Relaxed point defects in Ge4Te3Se (P2/c)

Each is one defect in a periodic cell, named by the atoms that it adds and removes. Nearby atoms may have rearranged, and its site needn't be the most stable one. Unless it was free, the lattice is the bulk crystal's, which may come from another functional.

One Te vacancy (Ge24Se6Te17, charge -3, atomic moments summing to 0.6 μB), loosely relaxed in r2SCAN+rVV10:
47
Lattice="-7.1782 8.5227 0.0137 2.4422 8.5227 -6.7698 -4.736 -8.5227 -6.7561" pbc="T T T"
Te -2.911 -1.174 -11.811
Te -2.94 3.08 -11.801
Te -6.509 5.197 -11.825
Ge -5.491 -0.825 -10.157
Ge -1.77 1.187 -10.132
Ge -5.497 7.588 -10.085
Ge -5.303 3.238 -10.008
Ge -8.846 5.457 -9.969
Se -7.724 -1.225 -8.463
Te -0.628 3.154 -8.461
Te -4.163 9.468 -8.457
Te -4.146 -3.307 -8.438
Te -4.179 0.92 -8.413
Te -7.747 3.081 -8.381
Te -4.163 5.148 -8.398
Se -7.712 7.283 -8.429
Se -0.564 7.338 -8.401
Ge 0.483 5.602 -6.901
Ge -6.622 -2.977 -6.799
Ge -2.848 7.632 -6.812
Ge -3.064 3.337 -6.74
Ge -6.772 5.537 -6.732
Ge 0.562 9.596 -6.714
Ge -6.741 9.719 -6.732
Ge -3.026 11.842 -6.729
Ge -10.088 -0.842 -6.642
Ge -6.576 0.969 -6.559
Ge -10.07 3.512 -6.545
Ge -2.803 -1.15 -6.395
Ge -8.837 5.299 -5.16
Se -1.765 0.835 -5.062
Te -5.371 7.337 -5.073
Se -1.784 9.388 -5.102
Te -5.344 -1.253 -5.009
Se -8.962 0.829 -4.965
Te -5.438 3.06 -5.041
Te -1.802 5.197 -5.035
Te -5.406 11.559 -5.044
Ge -7.951 3.569 -3.515
Ge -7.993 7.496 -3.49
Ge -4.213 1.152 -3.387
Ge -0.614 3.28 -3.311
Ge -4.169 5.52 -3.272
Ge -4.202 9.693 -3.339
Te -3.024 3.043 -1.674
Te -6.619 5.225 -1.677
Te -6.605 9.444 -1.669

One Te vacancy (Ge24Se6Te17, charge -1, atomic moments summing to 0.5 μB), loosely relaxed in r2SCAN+rVV10:
47
Lattice="-7.1782 8.5227 0.0137 2.4422 8.5227 -6.7698 -4.736 -8.5227 -6.7561" pbc="T T T"
Te -2.892 -1.199 -11.769
Te -2.952 2.985 -11.783
Te -6.45 5.201 -11.751
Ge -5.469 -0.927 -10.209
Ge -1.711 1.011 -10.219
Ge -5.316 3.167 -10.061
Ge -5.479 7.612 -10.052
Ge -8.79 5.505 -9.973
Se -0.472 7.268 -8.592
Te -0.609 3.183 -8.503
Se -7.711 -1.273 -8.407
Te -4.173 5.162 -8.414
Se -7.578 7.258 -8.428
Te -4.159 9.533 -8.428
Te -4.04 -3.35 -8.314
Te -4.167 0.914 -8.314
Te -7.741 3.026 -8.345
Ge 0.529 5.492 -7.056
Ge -10.134 -1.124 -6.851
Ge -6.469 5.433 -6.932
Ge -6.554 -3.014 -6.81
Ge -2.911 7.655 -6.798
Ge -6.644 9.808 -6.768
Ge -6.493 1.044 -6.666
Ge -3.127 3.243 -6.726
Ge 0.59 9.607 -6.727
Ge -2.994 11.897 -6.736
Ge -10.127 3.195 -6.587
Ge -2.759 -0.963 -6.374
Te -5.288 7.344 -5.113
Se -1.777 1.009 -5.026
Te -5.481 3.093 -4.997
Te -1.75 5.199 -5.036
Se -1.768 9.343 -5.048
Te -5.344 11.597 -5.011
Te -5.208 -1.274 -4.944
Se -9.024 0.867 -4.824
Ge -2.71 -2.634 -4.195
Ge -8.58 3.477 -4.066
Ge -7.956 7.666 -3.567
Ge -4.209 1.22 -3.395
Ge -4.131 9.644 -3.431
Ge -0.572 3.349 -3.303
Ge -4.103 5.498 -3.33
Te -6.557 5.251 -1.66
Te -2.971 3.085 -1.627
Te -6.545 9.454 -1.602

One Se vacancy (Ge32Se7Te24), relaxed in r2SCAN+rVV10:
63
Lattice="-4.736 8.5227 -6.7561 -4.736 -8.5227 -6.7561 -23.8284 0 -13.4847" pbc="T T T"
Ge -29.086 -1.265 -23.698
Te -28.001 -3.094 -22.006
Te -27.954 1.068 -21.926
Ge -26.949 -1.074 -20.399
Ge -26.652 2.899 -20.175
Ge -23.223 1.261 -20.15
Ge -26.361 -5.615 -19.691
Te -25.586 -3.2 -18.555
Te -22.014 -1.07 -18.553
Se -25.586 1.172 -18.555
Te -21.976 3.154 -18.565
Te -25.586 5.278 -18.555
Ge -24.811 -5.615 -17.419
Ge -20.801 1.299 -16.879
Ge -24.52 2.899 -16.935
Ge -20.722 -2.917 -16.764
Ge -17.322 -1.29 -16.772
Ge -20.721 5.615 -16.779
Ge -24.223 -1.074 -16.711
Te -19.606 -5.333 -15.205
Te -16.037 -3.191 -15.198
Se -19.567 -1.2 -15.228
Te -16.027 1.026 -15.194
Te -23.218 1.068 -15.184
Se -19.589 7.32 -15.203
Te -23.17 -3.094 -15.104
Te -19.659 3.185 -15.148
Ge -18.506 -2.916 -13.603
Ge -14.757 -1.299 -13.622
Ge -18.525 5.626 -13.56
Ge -18.345 1.287 -13.531
Ge -11.225 1.271 -13.471
Ge -14.776 -5.619 -13.389
Ge -22.085 -1.265 -13.413
Ge -14.794 2.891 -13.365
Se -13.672 -7.342 -11.813
Te -13.672 -3.237 -11.813
Te -17.242 -1.071 -11.806
Te -10.101 -1.071 -11.819
Se -13.672 1.176 -11.813
Te -17.32 3.154 -11.788
Te -10.023 3.154 -11.838
Te -13.672 5.299 -11.813
Ge -12.549 2.891 -10.261
Ge -12.567 -5.619 -10.237
Ge -16.119 1.271 -10.155
Ge -8.998 1.287 -10.095
Ge -8.818 5.626 -10.066
Ge -8.837 -2.916 -10.023
Ge -12.586 -1.299 -10.004
Te -7.684 3.185 -8.478
Te -7.737 -5.333 -8.42
Te -11.306 -3.191 -8.428
Se -7.777 -1.2 -8.398
Te -11.317 1.026 -8.432
Se -7.755 7.32 -8.422
Ge -6.621 -2.917 -6.861
Ge -10.021 -1.29 -6.854
Ge -6.622 5.615 -6.847
Ge -6.543 1.299 -6.747
Te -5.329 -1.07 -5.073
Te -5.367 3.154 -5.06
Ge -4.121 1.261 -3.476

Sb in place of one Te atom (Ge24SbSe6Te17, charge +1), relaxed in r2SCAN+rVV10:
48
Lattice="-7.1782 8.5227 0.0137 2.4422 8.5227 -6.7698 -4.736 -8.5227 -6.7561" pbc="T T T"
Te -2.872 -1.196 -11.851
Te -2.933 3.056 -11.826
Te -6.51 5.207 -11.824
Ge -5.449 -0.866 -10.183
Ge -1.727 1.163 -10.159
Ge -5.401 7.645 -10.192
Ge -5.326 3.338 -10.054
Ge -8.853 5.505 -10.007
Ge -1.653 5.516 -10.039
Te -4.134 -3.326 -8.451
Se -7.674 -1.246 -8.478
Te -4.121 0.95 -8.482
Te -0.492 3.082 -8.513
Se -7.68 7.293 -8.456
Se -0.473 7.256 -8.53
Te -4.065 9.459 -8.513
Te -7.729 3.075 -8.419
Te -4.093 5.212 -8.447
Ge 0.594 5.521 -6.874
Ge -6.609 -3.013 -6.826
Ge -6.69 5.559 -6.784
Ge -2.772 -0.874 -6.668
Ge -10.018 -0.846 -6.662
Ge -6.618 1.146 -6.668
Ge -2.979 3.322 -6.749
Ge -10.188 3.369 -6.676
Ge -2.873 7.67 -6.709
Ge -6.619 9.642 -6.688
Ge 0.538 9.646 -6.671
Ge -2.968 11.813 -6.729
Te -5.309 -1.194 -5.09
Se -1.66 0.847 -5.138
Se -8.879 0.887 -5.072
Te -5.325 3.071 -5.106
Te -1.71 5.191 -5.107
Sb -8.949 5.258 -5.111
Te -5.287 7.317 -5.121
Se -1.719 9.372 -5.122
Te -5.347 11.547 -5.071
Ge -4.16 1.17 -3.398
Ge -7.806 3.432 -3.395
Ge -7.857 7.611 -3.42
Ge -4.178 9.666 -3.352
Ge -0.576 3.294 -3.347
Ge -4.091 5.5 -3.27
Te -2.959 3.05 -1.694
Te -6.523 5.195 -1.699
Te -6.559 9.444 -1.688

Sb in place of one Te atom (Ge24SbSe6Te17, atomic moments summing to 0.7 μB), loosely relaxed in r2SCAN+rVV10:
48
Lattice="-7.1782 8.5227 0.0137 2.4422 8.5227 -6.7698 -4.736 -8.5227 -6.7561" pbc="T T T"
Te -2.865 -1.198 -11.861
Te -2.924 3.053 -11.826
Te -6.496 5.204 -11.826
Ge -5.441 -0.861 -10.187
Ge -1.727 1.16 -10.155
Ge -5.416 7.651 -10.189
Ge -5.321 3.328 -10.07
Ge -1.631 5.512 -10.07
Ge -8.846 5.513 -10.015
Te -4.126 -3.323 -8.456
Se -7.662 -1.235 -8.481
Te -4.116 0.938 -8.476
Te -0.512 3.068 -8.489
Te -4.09 5.203 -8.456
Se -7.677 7.289 -8.458
Se -0.472 7.269 -8.52
Te -4.08 9.45 -8.477
Te -7.726 3.072 -8.424
Ge 0.592 5.519 -6.881
Ge -6.601 -3 -6.837
Ge -2.974 3.322 -6.76
Ge -6.659 5.532 -6.796
Ge -2.782 -0.879 -6.665
Ge -10.021 -0.843 -6.675
Ge -6.628 1.142 -6.673
Ge -10.165 3.376 -6.674
Ge -2.864 7.664 -6.711
Ge -6.631 9.649 -6.69
Ge 0.539 9.656 -6.678
Ge -2.976 11.827 -6.74
Te -5.304 -1.193 -5.089
Se -1.684 0.842 -5.115
Se -8.885 0.875 -5.074
Te -5.341 3.058 -5.085
Te -1.718 5.191 -5.088
Sb -8.93 5.266 -5.098
Te -5.294 7.32 -5.107
Se -1.719 9.38 -5.11
Te -5.358 11.554 -5.065
Ge -4.165 1.166 -3.388
Ge -7.793 3.417 -3.412
Ge -7.87 7.619 -3.425
Ge -4.183 9.671 -3.356
Ge -0.579 3.305 -3.349
Ge -4.096 5.514 -3.28
Te -2.972 3.058 -1.685
Te -6.531 5.199 -1.698
Te -6.559 9.441 -1.685

Sb in place of one Te atom (Ge64SbSe16Te47, charge -1), relaxed in r2SCAN+rVV10:
128
Lattice="-9.472 0 -13.5122 14.3564 -8.5227 -0.0275 -14.3564 -8.5227 0.0275" pbc="T T T"
Ge -11.284 -15.758 -13.474
Ge -7.766 -9.807 -13.481
Ge -4.109 -7.251 -13.483
Ge -18.455 -7.241 -13.451
Ge -7.604 -14.142 -13.409
Ge -11.24 -7.296 -13.406
Ge -14.755 -5.627 -13.405
Ge -7.599 -5.63 -13.406
Ge -0.416 -5.62 -13.423
Se -6.495 -15.858 -11.821
Te -10.09 -13.87 -11.826
Te -13.66 -11.719 -11.813
Te -6.487 -11.72 -11.824
Te -17.256 -9.59 -11.814
Te -2.904 -9.59 -11.836
Sb -10.084 -9.522 -11.821
Se -13.662 -7.343 -11.806
Se -6.5 -7.345 -11.816
Se 0.689 -7.333 -11.831
Te -17.259 -5.363 -11.809
Te -10.086 -5.353 -11.82
Te -2.916 -5.366 -11.839
Te -13.662 -3.2 -11.813
Te -6.485 -3.199 -11.827
Te -10.079 -1.064 -11.825
Ge -8.919 -7.298 -10.251
Ge -8.872 -15.759 -10.192
Ge -5.383 -14.143 -10.229
Ge -16.052 -7.253 -10.181
Ge -1.702 -7.247 -10.216
Ge -12.559 -5.626 -10.214
Ge -5.402 -5.625 -10.218
Ge 1.798 -5.616 -10.241
Ge -8.859 -11.359 -10.095
Ge -1.647 -11.423 -10.057
Ge -12.396 -9.798 -10.133
Ge -5.341 -9.8 -10.072
Ge 1.854 -9.8 -10.089
Ge -5.327 -1.277 -10.065
Ge -15.985 -11.411 -10.017
Ge -8.816 -2.899 -10.034
Te 3.062 -11.687 -8.46
Se -7.712 -9.699 -8.451
Se -0.535 -9.712 -8.465
Te 3.054 -7.457 -8.463
Te -0.54 -5.326 -8.458
Te -4.118 -3.171 -8.452
Se -7.713 -1.182 -8.453
Te -7.708 -13.858 -8.431
Te -11.29 -11.692 -8.436
Te -4.12 -11.687 -8.447
Se -14.93 -9.7 -8.412
Te -18.479 -7.462 -8.423
Te -11.301 -7.465 -8.434
Te -4.123 -7.458 -8.446
Te -14.897 -5.329 -8.431
Te -7.715 -5.32 -8.439
Ge -13.788 -11.409 -6.871
Ge -6.612 -11.42 -6.868
Ge 0.575 -11.419 -6.872
Ge -6.602 -2.918 -6.857
Ge -10.095 -9.808 -6.797
Ge -2.93 -9.805 -6.796
Ge 4.26 -9.806 -6.81
Ge -2.918 -1.278 -6.805
Ge -6.549 -15.785 -6.719
Ge -13.726 -7.25 -6.703
Ge -6.551 -7.235 -6.723
Ge 0.632 -7.241 -6.721
Ge -10.026 -5.625 -6.654
Ge 4.317 -5.623 -6.671
Ge -2.868 -14.158 -6.648
Ge -2.865 -5.621 -6.649
Se -1.75 -15.867 -5.063
Te -5.353 -13.891 -5.07
Te -8.925 -11.723 -5.057
Te -1.749 -11.724 -5.071
Te -12.519 -9.59 -5.057
Te -5.345 -9.592 -5.069
Te 1.831 -9.588 -5.081
Se -1.756 -7.336 -5.062
Se 5.418 -7.343 -5.077
Te -12.531 -5.366 -5.059
Te -5.35 -5.358 -5.064
Te 1.827 -5.364 -5.074
Te -8.934 -3.2 -5.058
Te -1.746 -3.2 -5.07
Te -5.346 -1.083 -5.071
Se -8.934 -7.337 -5.05
Ge -0.646 -14.145 -3.465
Ge -7.823 -5.619 -3.46
Ge -0.658 -5.624 -3.456
Ge 6.536 -5.632 -3.491
Ge -4.139 -15.792 -3.435
Ge 3.039 -7.252 -3.449
Ge -11.318 -7.247 -3.434
Ge -4.132 -7.239 -3.43
Ge -11.267 -11.424 -3.272
Ge -4.08 -11.425 -3.278
Ge 3.095 -11.41 -3.276
Ge -7.762 -9.8 -3.306
Ge -0.601 -9.802 -3.308
Ge 6.582 -9.795 -3.33
Ge -4.09 -2.923 -3.286
Ge -0.601 -1.283 -3.321
Te -2.992 -13.864 -1.7
Te 4.194 -13.849 -1.7
Te -6.557 -11.687 -1.676
Te 0.612 -11.689 -1.688
Te 7.797 -11.692 -1.702
Se -10.153 -9.711 -1.682
Se -2.976 -9.699 -1.697
Se 4.241 -9.702 -1.733
Te -13.742 -7.46 -1.659
Te -6.566 -7.458 -1.677
Te 0.611 -7.468 -1.686
Te 7.786 -7.463 -1.696
Te -2.991 -5.319 -1.696
Te 4.194 -5.33 -1.699
Te 0.618 -3.165 -1.69
Se -2.976 -1.184 -1.693
Ge -9.047 -11.419 -0.088
Ge 5.292 -11.412 -0.128
Ge 8.989 -9.806 -0.066
Ge -1.877 -2.902 -0.112
Ge -1.832 -11.349 -0.046
Ge -5.352 -9.805 -0.033
Ge 1.81 -1.284 -0.041
